Relaxed structures: Cmcm AgCuS(100) on Pmn21 Cu2CdSiSe4(010)

1 cell of AgCuS(100) on 1 of Cu2CdSiSe4(010), with [010] along [001]; the film is strained by −1.5% and −2.4% in the plane and +2.0% along its normal. The learned potential PET-MAD placed the film on the substrate, for up to three pairs of terminations. DFT then relaxed up to 6 Å on each side of the interface, with the rest of the substrate held and the rest of the film rigid, and the same atoms of each slab alone.

The interface (24 Ag, 8 Cd, 40 Cu, 24 S, 32 Se and 8 Si atoms), relaxed in r2SCAN+rVV10:
136
Lattice="6.5564 0 0 0 7.9889 0 0 0 64" pbc="T T F"
Se 5.717 2.194 7.259
Se 5.72 5.81 7.264
Cu 3.556 2.037 8.097
Se 2.246 3.993 8.088
Cu 3.555 5.947 8.103
Si 6.499 4 8.415
Cd 6.414 0.011 8.6
Se 2.561 -0.001 8.698
Cd 3.244 3.994 10.594
Se 5.91 3.996 10.65
Si 3.233 0.001 10.881
Se 5.517 0 11.082
Cu 0 2.005 11.833
Cu 0 5.984 11.833
Se 2.387 1.82 11.962
Se 2.387 6.169 11.962
Se 5.665 2.175 14.086
Se 5.665 5.814 14.086
Cu 3.278 1.989 14.215
Cu 3.278 6 14.215
Se 2.24 3.994 15.007
Si 6.504 3.994 15.207
Se 2.626 0 15.401
Cd 6.533 0 15.379
Cd 3.255 3.994 17.444
Se 5.904 3.994 17.422
Si 3.226 0 17.616
Se 5.519 0 17.816
Cu 0 2.005 18.608
Cu 0 5.984 18.608
Se 2.387 1.82 18.737
Se 2.387 6.169 18.737
Se 5.665 2.175 20.861
Se 5.665 5.814 20.861
Cu 3.278 1.989 20.99
Cu 3.278 6 20.99
Se 2.24 3.994 21.782
Si 6.504 3.994 21.982
Se 2.626 0 22.175
Cd 6.533 0 22.153
Cd 3.255 3.994 24.219
Se 5.904 3.994 24.197
Si 3.226 0 24.39
Se 5.519 0 24.59
Cu 0 2.005 25.382
Cu 0 5.984 25.382
Se 2.387 1.82 25.511
Se 2.387 6.169 25.511
Se 5.665 2.175 27.635
Se 5.665 5.814 27.635
Cu 3.289 5.99 27.746
Cu 3.286 1.997 27.756
Se 2.24 3.997 28.532
Si 6.506 3.998 28.776
Cd 6.534 0.001 28.889
Se 2.615 7.979 28.876
Cd 3.274 3.726 30.953
Se 5.897 4.031 31.013
Si 3.197 7.912 31.084
Se 5.481 7.944 31.3
Se 2.082 1.669 32.138
Se 2.476 6.018 32.086
Cu 6.128 2.018 32.389
Cu 6.527 5.993 32.394
S 4.858 2.19 34.283
Ag 6.485 3.957 34.41
Ag 5.191 7.734 34.422
Cu 2.637 1.798 34.473
Cu 2.918 6.145 34.452
S 0.617 6.244 34.607
S 1.374 1.629 36.285
Ag 2.15 3.964 36.295
S 3.993 5.612 36.3
Cu 5.609 1.874 36.359
Ag 3.27 0.007 36.548
Cu 6.234 5.801 36.557
Cu 2.275 1.949 38.314
S 4.601 2.078 38.345
Cu 3.088 5.883 38.325
Ag 5.626 7.834 38.343
Ag 6.508 3.732 38.352
S 0.811 6.068 38.429
S 1.306 1.841 40.347
Cu 5.593 1.841 40.347
Ag 2.687 3.837 40.349
S 4.065 5.835 40.347
Cu 6.335 5.835 40.347
Ag 2.686 7.833 40.346
Cu 2.314 1.841 42.353
S 4.584 1.841 42.353
Ag 5.965 3.837 42.355
S 0.787 5.835 42.352
Cu 3.056 5.835 42.353
Ag 5.964 7.833 42.352
S 1.306 1.841 44.358
Cu 5.593 1.841 44.359
Ag 2.687 3.837 44.36
S 4.065 5.835 44.358
Cu 6.335 5.835 44.358
Ag 2.686 7.833 44.357
Cu 2.314 1.841 46.364
S 4.584 1.841 46.364
Ag 5.965 3.837 46.366
S 0.787 5.835 46.364
Cu 3.056 5.835 46.364
Ag 5.964 7.833 46.363
S 1.306 1.841 48.37
Cu 5.593 1.841 48.37
Ag 2.687 3.837 48.372
S 4.065 5.835 48.37
Cu 6.335 5.835 48.37
Ag 2.686 7.833 48.369
Cu 2.314 1.841 50.376
S 4.584 1.841 50.376
Ag 5.965 3.837 50.377
S 0.787 5.835 50.375
Cu 3.056 5.835 50.376
Ag 5.964 7.833 50.374
Cu 5.491 1.841 52.383
S 1.27 1.856 52.382
S 4.099 5.85 52.379
Cu 6.425 5.837 52.38
Ag 2.715 3.832 52.487
Ag 2.676 7.84 52.477
Ag 5.95 3.838 54.097
Ag 6.001 7.843 54.096
S 4.452 1.831 54.392
S 0.922 5.826 54.382
Cu 3.477 5.831 54.546
Cu 1.885 1.833 54.551
Cu 6.1 1.844 55.792
Cu 5.826 5.842 55.779
Ag 2.683 3.833 56.322
Ag 2.688 7.832 56.326
S 1.434 1.837 56.78
S 3.936 5.833 56.769

The strained slab of Cmcm AgCuS(100) alone (24 Ag, 24 Cu and 24 S atoms), relaxed in r2SCAN+rVV10:
72
Lattice="6.5564 0 0 0 7.9889 0 0 0 35.84" pbc="T T F"
S 4.737 2.011 6.54
S 0.65 6.008 6.545
Ag 6.132 3.907 7.027
Ag 5.806 7.899 7.03
Cu 2.884 1.938 7.578
Cu 2.504 5.951 7.582
Cu 5.32 1.949 8.749
Cu 0.064 5.942 8.753
S 1.235 1.549 8.906
S 4.153 5.545 8.906
Ag 1.967 3.943 9.115
Ag 3.429 7.939 9.144
Ag 6.109 3.893 10.76
Ag 5.858 7.9 10.778
Cu 2.259 1.836 10.864
S 4.569 1.998 10.891
Cu 3.126 5.817 10.866
S 0.822 5.99 10.892
S 1.316 1.851 12.881
Cu 5.603 1.85 12.881
Ag 2.698 3.847 12.883
S 4.076 5.845 12.88
Cu 6.345 5.845 12.881
Ag 2.696 7.843 12.88
Cu 2.325 1.85 14.887
S 4.595 1.851 14.887
Ag 5.976 3.847 14.888
S 0.798 5.845 14.886
Cu 3.067 5.845 14.886
Ag 5.975 7.843 14.885
S 1.316 1.851 16.892
Cu 5.603 1.85 16.892
Ag 2.698 3.847 16.894
S 4.076 5.845 16.892
Cu 6.345 5.845 16.892
Ag 2.696 7.843 16.891
Cu 2.325 1.85 18.898
S 4.595 1.851 18.898
Ag 5.976 3.847 18.9
S 0.798 5.845 18.898
Cu 3.067 5.845 18.898
Ag 5.975 7.843 18.897
S 1.316 1.851 20.904
Cu 5.603 1.85 20.904
Ag 2.698 3.847 20.905
S 4.076 5.845 20.903
Cu 6.345 5.845 20.904
Ag 2.696 7.843 20.902
Cu 2.325 1.85 22.91
S 4.595 1.851 22.909
Ag 5.976 3.847 22.911
S 0.798 5.845 22.909
Cu 3.067 5.845 22.909
Ag 5.975 7.843 22.908
S 1.281 1.866 24.916
Cu 5.502 1.85 24.917
Cu 6.436 5.847 24.914
S 4.109 5.859 24.913
Ag 2.726 3.841 25.02
Ag 2.686 7.85 25.011
Ag 5.961 3.848 26.631
Ag 6.012 7.853 26.63
S 4.462 1.841 26.925
S 0.933 5.835 26.915
Cu 1.895 1.842 27.085
Cu 3.488 5.84 27.079
Cu 6.111 1.853 28.325
Cu 5.837 5.852 28.313
Ag 2.693 3.843 28.856
Ag 2.699 7.841 28.86
S 1.445 1.847 29.314
S 3.947 5.842 29.303
